Relaxed crystal structures

La3OsSi2 (Pnma), relaxed in r2SCAN:
{"group": "Pnma", "cell": {"a": 12.181, "b": 4.377, "c": 11.7}, "sites": [["La", "4c", 0.0625, 0.25, 0.1121], ["La", "4c", 0.2118, 0.25, 0.7951], ["La", "4c", 0.384, 0.25, 0.0583], ["Os", "4c", 0.1224, 0.25, 0.3496], ["Si", "4c", 0.2889, 0.25, 0.482], ["Si", "4c", 0.4654, 0.25, 0.8118]]}

La3PtSi2 (Pnma), relaxed in r2SCAN:
{"group": "Pnma", "cell": {"a": 12.081, "b": 4.41, "c": 12.106}, "sites": [["La", "4c", 0.0622, 0.25, 0.1245], ["La", "4c", 0.2099, 0.25, 0.8061], ["La", "4c", 0.3832, 0.25, 0.0562], ["Pt", "4c", 0.1271, 0.25, 0.3666], ["Si", "4c", 0.3018, 0.25, 0.4927], ["Si", "4c", 0.4712, 0.25, 0.8111]]}

La3PtSi2 (Pnma), relaxed in PBEsol:
{"group": "Pnma", "cell": {"a": 11.962, "b": 4.36, "c": 11.666}, "sites": [["La", "4c", 0.0576, 0.25, 0.1177], ["La", "4c", 0.2098, 0.25, 0.8023], ["La", "4c", 0.3816, 0.25, 0.0589], ["Pt", "4c", 0.1269, 0.25, 0.3637], ["Si", "4c", 0.3003, 0.25, 0.4941], ["Si", "4c", 0.472, 0.25, 0.8099]]}

LaNi3Si2 (P63/mmc), relaxed in r2SCAN:
{"group": "P6_3/mmc", "cell": {"a": 3.947, "c": 13.699}, "sites": [["La", "2b", 0, 0, 0.25], ["Ni", "2a", 0, 0, 0], ["Ni", "4f", "1/3", "2/3", 0.0755], ["Si", "4f", "1/3", "2/3", 0.5928]]}

LaNi3Si2 (Imma), relaxed in r2SCAN:
{"group": "Imma", "cell": {"a": 6.58, "b": 9.659, "c": 5.524}, "sites": [["La", "4e", 0, 0.25, 0.7101], ["Ni", "4c", 0.25, 0.25, 0.25], ["Ni", "8f", 0.293, 0, 0], ["Si", "8h", 0, 0.0784, 0.1912]]}

Ru3AlSi2 (P4/mmm), relaxed in r2SCAN:
{"group": "P4/mmm", "cell": {"a": 2.925, "c": 8.829}, "sites": [["Ru", "1a", 0, 0, 0], ["Ru", "2g", 0, 0, 0.323], ["Al", "1d", 0.5, 0.5, 0.5], ["Si", "2h", 0.5, 0.5, 0.1697]]}

Ru3AlSi2 (Pmma), relaxed in r2SCAN:
{"group": "Pmma", "cell": {"a": 5.842, "b": 8.823, "c": 2.942}, "sites": [["Ru", "2e", 0.25, 0, 0.0605], ["Ru", "4k", 0.25, 0.3226, 0.9928], ["Al", "2d", 0, 0.5, 0.5], ["Si", "4h", 0, 0.1716, 0.5]]}

Sm3CuSi2 (Pnma), relaxed in r2SCAN:
{"group": "Pnma", "cell": {"a": 11.619, "b": 4.195, "c": 11.59}, "sites": [["Sm", "4c", 0.0564, 0.25, 0.1233], ["Sm", "4c", 0.2058, 0.25, 0.8061], ["Sm", "4c", 0.3761, 0.25, 0.0635], ["Cu", "4c", 0.1291, 0.25, 0.3705], ["Si", "4c", 0.3065, 0.25, 0.4934], ["Si", "4c", 0.4711, 0.25, 0.8205]]}

La3IrSi2 (Pnma), relaxed in r2SCAN:
{"group": "Pnma", "cell": {"a": 12.2, "b": 4.387, "c": 11.73}, "sites": [["La", "4c", 0.0588, 0.25, 0.1222], ["La", "4c", 0.2162, 0.25, 0.7996], ["La", "4c", 0.3829, 0.25, 0.0555], ["Ir", "4c", 0.1275, 0.25, 0.3594], ["Si", "4c", 0.2974, 0.25, 0.4906], ["Si", "4c", 0.4717, 0.25, 0.8143]]}
